Relaxed structures: amorphous Al40Hf36Ta24 oxide

A learned potential made each cell by melting and quenching, and DFT then relaxed it at 0 K.

A cell of the glass, with its volume free (Al14Hf12O65Ta8), relaxed in r2SCAN+rVV10:
99
Lattice="10.5558 0 0 0 10.5558 0 0 0 10.5558" pbc="T T T"
O 7.676 7.409 0.189
Ta 0.828 8.519 0.185
O 5.216 8.652 0.178
Ta 2.147 1.093 0.359
O 5.386 3.114 0.355
Hf 9.552 4.882 0.542
Al 7.21 2.968 0.593
Hf 3.876 4.395 0.558
O 0.061 6.836 0.662
O 9.626 9.323 0.675
O 5.229 5.948 0.879
O 2.673 5.887 1.141
O 7.302 1.185 1.236
O 4.399 0.856 1.339
Hf 5.968 10.15 1.301
Hf 3.981 7.535 1.383
O 8.896 3.27 1.465
O 1.568 9.787 1.508
O 0.587 4.474 1.789
Hf 8.746 7.837 1.819
O 8.49 5.806 2.127
O 1.956 1.439 2.265
O 6.596 3.607 2.338
Al 1.353 6.082 2.331
O 3.378 3.51 2.358
Hf 5.025 2.406 2.535
O 7.388 9.144 2.642
O 4.654 9.043 2.691
O 2.443 7.545 2.827
Hf 1.363 3.157 3.132
O 10.514 6.894 3.184
Hf 8.216 4.129 3.313
Ta 1.15 10.387 3.32
O 9.975 9.337 3.381
O 0.092 1.372 3.711
O 5.486 0.948 3.899
O 1.844 5.082 3.859
O 4.532 6.097 3.909
O 10.09 3.771 4.25
Al 4.477 9.921 4.243
O 2.872 0.349 4.353
Al 3.141 7.06 4.353
Al 7.614 9.425 4.398
O 5.071 3.397 4.527
O 7.734 2.431 4.552
O 1.394 9.099 4.734
O 7.345 5.251 4.761
Ta 10.35 7.909 4.8
O 8.371 7.901 4.959
O 1.696 2.983 5.24
O 6.021 9.535 5.183
Ta 5.397 5.194 5.317
Hf 9.522 1.865 5.39
O 1.669 6.816 5.427
O 3.794 8.413 5.414
Ta 0.766 4.91 5.49
O 8.532 10.507 5.481
O 9.808 6.064 5.649
Ta 6.01 2.02 5.658
Al 7.966 6.41 6.049
O 6.164 6.876 6.134
Hf 2.412 1.278 6.237
O 0.387 0.749 6.355
O 4.428 1.324 6.395
Al 2.116 8.34 6.404
Al 5.564 8.504 6.547
O 4.074 5.419 6.601
O 6.259 3.708 6.704
O 0.148 8.454 6.667
O 9.512 3.256 6.82
O 7.217 1.436 7.074
O 1.414 4.902 7.234
Al 7.924 10.368 7.202
O 2.239 9.95 7.265
O 7.134 8.855 7.547
O 8.093 5.585 7.603
Al 0.279 9.988 7.572
O 2.01 2.293 7.935
O 2.829 7.531 7.863
Hf 7.939 3.688 7.964
O 4.8 9.133 8.066
Al 4.01 6.247 8.153
O 9.274 10.553 8.314
Al 3.149 9.119 8.747
Ta 1.682 3.866 8.79
O 5.583 6.744 8.918
O 0.702 9.055 9.044
O 3.296 4.955 9.167
Al 6.193 8.664 9.16
O 10.528 4.181 9.474
O 8.063 2.321 9.582
O 2.987 0.059 9.675
O 7.084 10.018 9.984
O 7.585 4.659 10.148
Hf 8.766 0.564 10.271
Al 6.577 6.123 10.28
O 0.346 1.056 10.445
O 2.721 8.137 10.4
O 2.424 2.956 10.466

A cell of the glass, with its volume free (Al13Hf12O66Ta9), relaxed in r2SCAN+rVV10:
100
Lattice="10.7733 0 0 0 10.7733 0 0 0 10.7733" pbc="T T T"
O 1.212 9.133 0.237
O 6.222 9.722 0.634
O 9.038 2.596 0.712
O 10.048 5.183 0.742
O 6.776 7.275 0.651
O 4.993 1.679 0.898
O 6.621 4.232 0.905
O 3.62 9.612 0.935
Ta 3.439 2.686 1.043
Hf 1.627 0.091 1.117
O 3.895 7.08 1.098
O 9.743 7.961 1.06
Hf 5.344 5.599 1.425
O 1.359 3.093 1.473
Ta 7.973 8.625 1.456
O 10.554 0.396 1.704
Ta 10.324 3.476 1.751
Ta 2.342 7.986 1.828
O 3.977 4.215 1.93
O 0.986 6.774 1.857
Al 10.029 6.447 2.041
Hf 5.047 10.57 2.101
O 3.063 1.183 2.436
O 7.871 10.262 2.441
O 8.415 7.085 2.716
O 1.901 9.671 2.835
O 9.767 4.924 3.104
Ta 9.487 0.215 3.327
O 10.142 2.339 3.317
O 5.82 6.176 3.258
O 5.244 8.96 3.257
O 2.717 7.343 3.549
O 5.346 1.076 3.621
O 7.141 3.712 3.744
O 9.871 9.195 3.71
Hf 7.749 5.567 3.934
Al 3.684 1.61 4.197
Al 5.409 7.583 4.354
Al 1.843 10.19 4.55
O 8.29 0.983 4.589
O 2.156 2.495 4.638
O 0.383 0.431 4.66
Al 0.467 2.184 4.676
Hf 6.63 2.139 4.789
O 0.064 6.644 4.954
O 7.015 7.347 5.14
Al 10.393 8.305 5.092
O 3.327 0.123 5.234
O 4.557 2.874 5.16
Ta 2.289 6.904 5.373
O 1.345 8.744 5.355
O 4.138 6.998 5.505
O 1.773 5.036 5.554
Al 10.507 5.085 5.726
O 8.672 5.2 5.651
O 10.567 3.247 5.895
Hf 3.063 3.59 6.27
O 9.343 8.752 6.399
O 6.86 3.177 6.516
O 5.448 9.062 6.514
O 5.923 0.873 6.568
Hf 7.262 8.246 6.944
Ta 4.431 10.518 7.121
O 1.774 7.185 7.236
Hf 7.892 4.596 7.438
O 3.846 4.839 7.521
Al 9.696 10.127 7.525
O 10.366 0.968 7.556
O 10.158 4.985 7.556
O 1.802 2.711 7.663
O 7.07 6.392 7.715
O 2.608 9.954 7.704
Al 5.953 2.229 7.806
O 4.147 1.849 7.887
Ta 10.547 2.811 7.881
O 7.975 10.095 7.854
O 8.7 2.926 8.406
Ta 1.774 8.445 8.572
O 6.098 3.818 8.739
O 10.755 9.383 8.718
O 4.971 10.205 8.948
Al 2.853 2.275 9.016
Al 4.639 4.773 9.033
O 6.512 8.318 9.079
O 6.747 1.524 9.338
O 3.349 7.892 9.337
O 8.993 7.284 9.406
O 0.257 3.596 9.541
Hf 10.254 5.577 9.547
O 8.158 5.039 9.591
Al 7.252 6.687 9.579
Hf 6.998 10.346 9.55
O 0.702 7.11 9.677
O 3.577 3.619 9.998
O 5.343 6.088 9.974
Al 10.156 8.498 10.186
Hf 7.521 3.197 10.3
O 2.394 1.36 10.445
Hf 4.883 8.289 10.43
O 8.635 9.62 10.604

A cell of the glass, with its volume free (Al14Hf12O65Ta8), relaxed in r2SCAN+rVV10:
99
Lattice="10.4276 0 0 0 10.4276 0 0 0 10.4276" pbc="T T T"
Hf 8.147 9.34 0.153
Hf 10.291 1.549 0.316
O 7.523 4.114 0.381
O 9.109 7.555 0.59
O 2.293 3.622 0.729
Al 3.336 2.055 1.041
O 0.652 5.904 0.987
O 1.834 1.075 1.075
O 3.619 5.562 1.3
O 5.247 7.613 1.382
O 4.59 0.69 1.495
O 6.551 2.355 1.574
O 9.274 2.701 1.742
O 0.832 8.474 1.805
Al 1.961 5.036 1.893
O 7.224 9.762 1.893
O 8.73 5.409 2.012
O 10.018 0.406 2.093
Ta 7.655 3.822 2.382
Al 4.837 6.22 2.396
Hf 5.126 9.444 2.44
Hf 1.491 10.128 2.597
O 3.78 2.644 2.734
Hf 10.029 6.889 2.729
O 3.216 8.986 2.735
Al 5.402 1.866 2.849
O 6.172 5.256 3.057
O 1.65 6.565 3.22
Al 9.626 1.697 3.255
O 1.496 3.946 3.254
O 9.154 8.359 3.542
Al 7.894 9.503 3.542
O 6.39 3.017 3.843
O 5.554 0.441 3.871
O 8.901 3.271 3.956
O 4.271 6.814 3.961
O 6.473 8.444 3.953
O 0.807 1.438 4.156
O 8.537 0.614 4.304
Ta 2.532 2.826 4.3
O 9.679 5.756 4.442
O 1.372 9.19 4.444
Ta 2.574 7.604 4.538
O 3.064 0.918 4.63
Al 5.736 4.452 4.706
O 4.042 3.907 4.922
O 3.964 8.934 5.224
Al 4.63 0.186 5.363
Al 1.569 0.192 5.509
Ta 9.15 4.384 5.501
Hf 5.616 7.773 5.613
O 2.188 5.922 5.681
Al 9.171 0.981 5.913
O 7.277 4.544 5.862
O 5.045 5.708 6.146
O 9.762 2.622 6.249
O 2.119 3.21 6.225
O 6.001 9.63 6.332
O 0.08 10.405 6.44
O 5.157 1.499 6.481
Al 3.378 4.725 6.496
O 2.128 8.066 6.549
O 9.796 7.353 6.645
O 6.964 7.062 6.928
O 2.73 0.316 6.963
O 10.388 4.857 6.961
Ta 0.961 6.615 7.23
Al 6.521 0.544 7.276
O 8.209 0.693 7.29
O 4.491 3.894 7.804
Hf 6.355 5.144 7.754
Al 8.44 7.374 7.773
Hf 0.647 3.089 7.884
O 4.437 8.104 7.965
Hf 4.004 1.77 8.149
O 2.446 5.399 8.132
Ta 2.865 9.197 8.157
Al 9.965 10.113 8.181
O 7.049 3.384 8.458
O 0.984 8.864 8.475
O 8.657 8.905 8.537
O 0.162 1.305 8.673
O 2.4 2.793 8.814
O 8.068 5.922 8.78
O 5.881 1.01 8.857
O 0.186 6.465 9.033
O 3.5 0.115 9.286
O 5.175 5.839 9.419
O 10.159 3.617 9.669
Hf 3.424 4.461 9.692
O 6.347 8.714 9.787
Ta 4.845 7.641 9.864
Ta 6.732 2.361 10.003
O 2.894 8.019 9.987
O 8.17 1.112 10.214
O 4.603 2.751 10.185
O 10.128 9.896 10.211
Hf 0.684 7.981 10.348
Hf 9.26 5.308 10.353

A cell of the glass, with its volume free (Al14Hf13O67Ta8), relaxed in r2SCAN+rVV10:
102
Lattice="10.6676 0 0 0 10.6676 0 0 0 10.6676" pbc="T T T"
Ta 6.207 3.512 0.038
Hf 5.656 7.171 0.048
O 4.414 8.822 0.321
O 6.783 1.642 0.438
Ta 9.147 5.37 0.498
O 4.518 3.054 0.736
O 7.411 6.079 0.778
O 8.574 9.077 1
O 4.294 0.629 1.347
O 1.914 8.355 1.272
Ta 0.009 8.601 1.344
O 4.599 6.091 1.448
Ta 2.876 2.119 1.49
O 10.023 6.855 1.506
Al 10.258 1.391 1.571
O 2.371 4.017 1.846
Al 5.936 1.032 1.856
O 6.701 4.033 1.905
O 9.89 4.308 1.916
Ta 3.35 9.493 1.851
O 6.405 7.737 2.124
O 10.433 10.389 2.11
O 8.724 1.823 2.255
Al 3.411 5.27 2.387
Al 7.535 9.058 2.372
O 2.26 0.234 2.533
O 0.931 2.217 2.459
Ta 6.24 5.9 2.734
O 6.338 10.257 2.737
Hf 0.715 4.254 3.313
O 2.111 5.996 3.256
O 0.32 8.445 3.344
O 6.18 1.909 3.429
Hf 8.033 3.225 3.416
O 3.778 8.635 3.437
O 3.394 2.173 3.5
O 4.656 4.683 3.502
O 7.801 5.518 3.684
O 8.437 9.579 3.819
Al 10.185 9.928 3.947
Al 1.817 1.362 4.073
Al 1.121 7.141 4.104
O 9.75 3.549 4.416
O 5.634 6.781 4.435
O 0.087 0.858 4.519
O 0.012 5.855 4.489
Hf 4.834 2.992 4.604
Hf 6.969 0.15 4.747
O 1.388 3.001 5.005
O 6.661 3.879 5.037
O 8.215 1.781 5.177
O 2.455 0.281 5.424
Hf 4.286 8.057 5.407
O 2.015 7.843 5.472
O 5.285 9.837 5.479
O 10.531 9.374 5.647
Hf 7.045 5.953 5.739
O 8.627 7.073 5.729
Hf 10.181 2.212 5.864
O 5.871 1.547 6.123
Al 10.011 5.69 6.123
O 3.651 2.708 6.203
Al 1.536 9.603 6.263
O 7.856 9.78 6.335
Al 9.26 8.533 6.482
O 8.629 4.621 6.595
O 3.6 6.395 6.63
Hf 4.099 0.58 6.731
O 1.13 5.008 6.7
Al 2.111 3.493 6.819
O 5.998 7.485 6.846
Hf 7.234 3.007 6.89
Al 1.806 6.659 6.972
O 0.003 7.11 7.025
O 3.224 9.229 7.001
O 5.97 4.759 7.152
O 0.894 2.338 7.533
O 8.891 2.07 7.655
O 0.903 10.235 7.849
Hf 6.703 9.132 7.866
Ta 4.519 5.494 8.107
O 3.172 4.288 8.219
O 8.958 8.352 8.217
O 3.087 1.156 8.327
O 5.048 10.081 8.328
O 1.8 7.537 8.594
O 6.591 2.746 8.837
Al 10.606 7.483 8.787
Ta 1.372 0.971 9.038
O 4.358 7.184 9.115
Hf 3.281 8.976 9.084
O 7.897 10.5 9.19
Hf 8.37 1.698 9.584
O 9.988 6.012 9.632
O 6.988 8.169 9.659
O 5.603 5.154 9.788
Al 8.6 9.025 9.891
O 10.432 8.71 10.093
O 2.172 10.209 10.18
O 10.207 1.298 10.395
O 8.316 3.726 10.419
O 1.97 2.113 10.563

A cell of the glass, with its volume free (Al14Hf12O65Ta8), relaxed in r2SCAN+rVV10:
99
Lattice="10.6742 0 0 0 10.6742 0 0 0 10.6742" pbc="T T T"
Al 7.389 1.563 0.072
O 0.869 1.716 0.069
Hf 4.461 3.716 0.103
O 9.548 9.279 0.083
O 10.578 4.166 0.223
O 6.889 6.258 0.152
O 4.717 8.121 0.174
Hf 0.528 10.475 0.498
O 8.158 3.133 0.57
Al 9.929 2.612 0.848
O 2.584 3.941 0.794
O 9.363 0.918 0.875
O 7.281 8.549 1.081
Al 3.768 9.499 1.158
O 1.997 9.123 1.298
O 7.005 0.603 1.56
Ta 1.151 4.602 1.643
Ta 5.814 7.175 1.624
O 4.933 5.454 1.688
O 1.187 6.498 1.781
O 4.163 0.248 2.021
O 9.58 7.719 2.047
Hf 8.53 9.964 1.956
O 4.974 2.963 2.077
Al 5.493 1.26 2.303
O 10.648 3.046 2.428
O 10.629 9.945 2.449
Ta 0.84 8.18 2.629
O 4.631 8.404 2.559
Al 5.214 4.352 3.066
O 6.886 6.772 3.085
O 2.048 4.393 3.323
Hf 8.78 7.135 3.816
O 6.239 1.497 3.947
O 2.396 8.228 3.94
O 8.189 9.466 3.861
Al 0.064 2.226 3.995
O 6.774 4.27 3.979
O 1.472 1.201 4.072
O 9.51 5.36 4.054
Al 4.144 8.581 4.236
O 9.182 1.39 4.32
O 0.045 7.789 4.414
O 4.339 4.848 4.515
O 4.027 10.194 4.936
Ta 7.216 2.674 4.982
Ta 2.478 4.335 5.136
O 0.599 3.505 5.198
Al 8.585 10.58 5.187
O 4.934 7.427 5.257
Ta 2.6 0.587 5.421
O 3.438 2.565 5.451
O 7.734 7.112 5.519
Al 1.5 7.865 5.48
Al 9.956 4.672 5.575
Hf 5.922 5.826 5.638
O 2.177 6.15 5.668
O 1.377 9.808 5.856
O 8.774 3.428 6.012
O 6.066 3.368 6.271
O 9.249 9.348 6.312
O 7.709 1.057 6.384
O 6.733 9.437 6.898
O 10.199 5.65 6.967
O 2.467 4.17 7.196
O 4.691 5.27 7.219
Ta 7.866 8.036 7.206
O 2.665 1.057 7.279
Hf 4.272 3.106 7.295
O 1.468 7.864 7.279
O 10.503 0.843 7.499
O 6.93 6.227 7.463
Hf 0.205 9.441 7.585
Hf 9.051 2.273 7.72
Al 6.666 0.337 7.803
O 5.267 1.439 7.785
Hf 2.699 6.207 7.9
O 0.223 3.113 8.339
O 4.187 7.672 8.286
O 9.404 8.146 8.493
Hf 1.454 1.627 8.771
O 8.573 3.916 8.754
Hf 10.423 5.039 8.834
O 7.866 1.167 9.009
Hf 5.583 6.211 8.996
O 7.014 7.994 9.078
O 1.026 10.231 9.245
O 5.796 10.225 9.163
O 3.465 2.456 9.295
O 1.341 6.05 9.274
Al 4.564 9.016 9.333
Al 4.637 0.959 9.46
O 6.107 4.296 9.635
O 3.854 5.341 9.577
O 9.085 5.993 10.106
O 3.543 10.308 10.088
Al 7.788 4.561 10.215
Ta 8.438 7.763 10.332
O 5.615 1.915 10.575
